Relaxed structures: P63/mmc Ru(10-10) on C2/m Sr2Ru3O10(100)

6 cells of Ru(10-10) on 2 of Sr2Ru3O10(100), with [1-210] along [010]; the film is strained by +2.4% and +2.2% in the plane and −1.2% along its normal. The learned potential PET-MAD placed the film on the substrate, for up to three pairs of terminations. DFT then relaxed up to 6 Å on each side of the interface, with the rest of the substrate held and the rest of the film rigid, and the same atoms of each slab alone.

The interface (O60Ru78Sr12), relaxed in r2SCAN+rVV10:
150
Lattice="5.5284 0 0 0 13.0824 0 0 0 40.32" pbc="T T F"
O 0.013 2.201 7.242
O 0.013 8.742 7.242
Sr 2.772 2.149 7.374
Sr 2.772 8.69 7.374
O 0.008 6.142 7.493
O 0.008 12.683 7.493
O 2.771 6.132 7.685
O 2.771 12.673 7.685
O 1.377 3.977 8.709
O 4.169 3.977 8.71
O 1.377 10.518 8.709
O 4.169 10.518 8.71
Ru 1.256 5.96 8.925
Ru 4.289 5.96 8.923
Ru 1.256 12.501 8.925
Ru 4.289 12.501 8.923
Ru 0.007 2.687 8.963
Ru 0.007 9.228 8.963
O 1.421 1.33 9.244
O 4.125 1.329 9.24
O 1.421 7.871 9.244
O 4.125 7.87 9.24
O 2.772 5.72 10.077
O 2.772 12.261 10.077
O 0.009 5.767 10.401
O 0.009 12.308 10.401
O 0.011 2.801 10.771
Sr 2.77 3.208 10.81
O 0.011 9.343 10.771
Sr 2.77 9.749 10.81
Sr 0 0.801 12.412
O 2.764 1.257 12.421
Sr 0 7.343 12.412
O 2.764 7.798 12.421
O 2.764 4.651 12.804
O 2.764 11.192 12.804
O 0 4.701 13.071
O 0 11.242 13.071
O 1.392 2.652 14.178
O 4.136 2.652 14.178
O 1.392 9.193 14.178
O 4.136 9.193 14.178
Ru 2.764 1.327 14.272
Ru 1.498 4.597 14.272
Ru 4.03 4.597 14.272
Ru 2.764 7.868 14.272
Ru 1.498 11.138 14.272
Ru 4.03 11.138 14.272
O 1.392 0.001 14.365
O 4.136 0.001 14.365
O 1.392 6.543 14.365
O 4.136 6.543 14.365
O 0 4.493 15.472
O 0 11.035 15.472
O 2.764 4.543 15.739
O 2.764 11.085 15.739
O 2.764 1.396 16.122
Sr 0 1.852 16.131
O 2.764 7.937 16.122
Sr 0 8.393 16.131
O 5.527 6.369 17.477
Sr 2.766 5.875 17.66
Sr 2.766 12.374 17.721
O 5.524 13.036 17.735
O 0.001 3.287 18.383
O 0.002 9.816 18.388
O 2.767 3.451 18.66
O 2.767 9.898 18.695
Ru 0.001 6.559 19.211
Ru 0.001 0.046 19.523
O 1.33 7.819 19.638
O 4.203 7.819 19.642
O 1.352 1.401 19.742
O 4.181 1.403 19.749
O 1.335 5.33 19.75
O 4.197 5.33 19.753
O 1.349 11.764 19.789
O 4.182 11.764 19.793
Ru 1.248 3.344 19.872
Ru 4.286 3.345 19.874
Ru 1.235 9.759 19.889
Ru 4.298 9.759 19.891
Sr 2.763 0.092 21.095
Sr 2.764 6.633 21.161
O 2.767 3.573 21.278
O 2.767 9.509 21.269
O 0.004 3.535 21.391
O 0.003 9.661 21.418
O 0.005 0.062 21.597
O 0.007 6.828 22.394
Ru 2.77 4.113 23.228
Ru 0.005 4.157 23.245
Ru 0.005 8.696 23.258
Ru 2.77 8.943 23.252
Ru 0.005 13.038 23.399
Ru 2.771 13.067 23.686
Ru 1.323 6.477 23.992
Ru 4.217 6.477 23.991
Ru 1.344 2.13 24.149
Ru 4.196 2.13 24.149
Ru 1.333 10.883 24.126
Ru 4.207 10.883 24.126
Ru 1.407 4.336 25.539
Ru 4.133 4.336 25.539
Ru 1.407 8.666 25.529
Ru 4.133 8.666 25.528
Ru 1.305 13.019 25.699
Ru 4.235 13.019 25.7
Ru 2.77 2.18 26.342
Ru 0.005 6.488 26.299
Ru 2.77 6.5 26.284
Ru 2.77 10.836 26.331
Ru 0.006 2.175 26.363
Ru 0.006 10.791 26.359
Ru 0.006 4.335 27.9
Ru 2.77 4.328 27.884
Ru 0.006 8.665 27.901
Ru 2.77 8.669 27.879
Ru 2.77 13.039 27.949
Ru 0.006 13.044 27.959
Ru 1.388 2.138 28.645
Ru 4.152 2.138 28.645
Ru 1.388 6.499 28.645
Ru 4.152 6.499 28.645
Ru 1.388 10.86 28.645
Ru 4.152 10.86 28.645
Ru 1.387 4.317 30.233
Ru 4.151 4.317 30.233
Ru 1.387 8.678 30.233
Ru 4.151 8.678 30.233
Ru 1.387 13.038 30.233
Ru 4.151 13.038 30.233
Ru 0.005 2.139 30.98
Ru 2.769 2.139 30.98
Ru 0.005 6.5 30.98
Ru 2.769 6.5 30.98
Ru 0.005 10.861 30.98
Ru 2.769 10.861 30.98
Ru 0.007 4.316 32.497
Ru 2.772 4.316 32.497
Ru 0.007 8.677 32.497
Ru 2.772 8.677 32.497
Ru 0.007 13.038 32.497
Ru 2.772 13.038 32.497
Ru 1.388 2.135 33.12
Ru 4.152 2.135 33.12
Ru 1.388 6.496 33.12
Ru 4.152 6.496 33.12
Ru 1.388 10.857 33.12
Ru 4.152 10.857 33.12

The strained slab of P63/mmc Ru(10-10) alone (Ru60), relaxed in r2SCAN+rVV10:
60
Lattice="5.5284 0 0 0 13.0824 0 0 0 23.04" pbc="T T F"
Ru 0.01 4.341 6.68
Ru 2.774 4.341 6.68
Ru 0.01 8.702 6.68
Ru 2.774 8.702 6.68
Ru 0.01 13.062 6.68
Ru 2.774 13.062 6.68
Ru 1.393 2.16 7.292
Ru 4.157 2.16 7.292
Ru 1.393 6.521 7.292
Ru 4.157 6.521 7.292
Ru 1.393 10.882 7.292
Ru 4.157 10.882 7.292
Ru 1.392 4.341 8.83
Ru 4.157 4.341 8.83
Ru 1.392 8.702 8.83
Ru 4.157 8.702 8.83
Ru 1.392 13.063 8.83
Ru 4.157 13.063 8.83
Ru 0.01 2.161 9.557
Ru 2.775 2.161 9.557
Ru 0.01 6.522 9.557
Ru 2.775 6.522 9.557
Ru 0.01 10.882 9.557
Ru 2.775 10.882 9.557
Ru 0.011 4.341 11.158
Ru 2.775 4.341 11.158
Ru 0.011 8.702 11.158
Ru 2.775 8.702 11.158
Ru 0.011 13.063 11.158
Ru 2.775 13.063 11.158
Ru 1.393 2.161 11.878
Ru 4.157 2.161 11.878
Ru 1.393 6.522 11.878
Ru 4.157 6.522 11.878
Ru 1.393 10.882 11.878
Ru 4.157 10.882 11.878
Ru 1.392 4.34 13.466
Ru 4.156 4.34 13.466
Ru 1.392 8.7 13.466
Ru 4.156 8.7 13.466
Ru 1.392 13.061 13.466
Ru 4.156 13.061 13.466
Ru 0.01 2.162 14.212
Ru 2.774 2.162 14.212
Ru 0.01 6.523 14.212
Ru 2.774 6.523 14.212
Ru 0.01 10.884 14.212
Ru 2.774 10.884 14.212
Ru 0.012 4.339 15.729
Ru 2.777 4.339 15.729
Ru 0.012 8.7 15.729
Ru 2.777 8.7 15.729
Ru 0.012 13.061 15.729
Ru 2.777 13.061 15.729
Ru 1.393 2.158 16.352
Ru 4.157 2.158 16.352
Ru 1.393 6.519 16.352
Ru 4.157 6.519 16.352
Ru 1.393 10.88 16.352
Ru 4.157 10.88 16.352
